Relaxed surfaces of AsAc3S2 (I4/mmm)

Miller indices refer to the conventional cell with roughly a = 4.4 Å, c = 18.6 Å. A slab's termination, or an adsorbate's site, needn't be the most stable one. Unless it was free, the lattice is the bulk crystal's, which may come from another functional.

A (001) slab with Ac2S2 beyond the crystal's formula (5 Ac, 1 As and 4 S atoms), relaxed in r2SCAN:
10
Lattice="4.4023 0 0 0 4.4023 0 0 0 28.2134" pbc="T T F"
S 2.201 2.201 7.807
Ac 0 0 8.099
Ac 2.201 2.201 10.949
S 0 0 11.034
Ac 0 0 14.107
As 2.201 2.201 14.107
S 0 0 17.179
Ac 2.201 2.201 17.264
Ac 0 0 20.115
S 2.201 2.201 20.406

A (001) slab (6 Ac, 2 As and 4 S atoms), relaxed in r2SCAN:
12
Lattice="4.4023 0 0 0 4.4023 0 0 0 31.3595" pbc="T T F"
S 0 0 7.838
Ac 2.201 2.201 8.046
Ac 0 0 11.032
As 2.201 2.201 11.028
Ac 2.201 2.201 14.12
S 0 0 14.158
Ac 0 0 17.239
S 2.201 2.201 17.202
As 0 0 20.331
Ac 2.201 2.201 20.327
Ac 0 0 23.313
S 2.201 2.201 23.522

A (001) slab with Ac4S2 beyond the crystal's formula (7 Ac, 1 As and 4 S atoms), relaxed in r2SCAN:
12
Lattice="4.4023 0 0 0 4.4023 0 0 0 34.437" pbc="T T F"
Ac 0 0 8.221
Ac 2.201 2.201 10.924
S 0 0 11.123
Ac 0 0 14.085
S 2.201 2.201 14.069
As 0 0 17.218
Ac 2.201 2.201 17.218
Ac 0 0 20.352
S 2.201 2.201 20.368
S 0 0 23.314
Ac 2.201 2.201 23.513
Ac 0 0 26.216
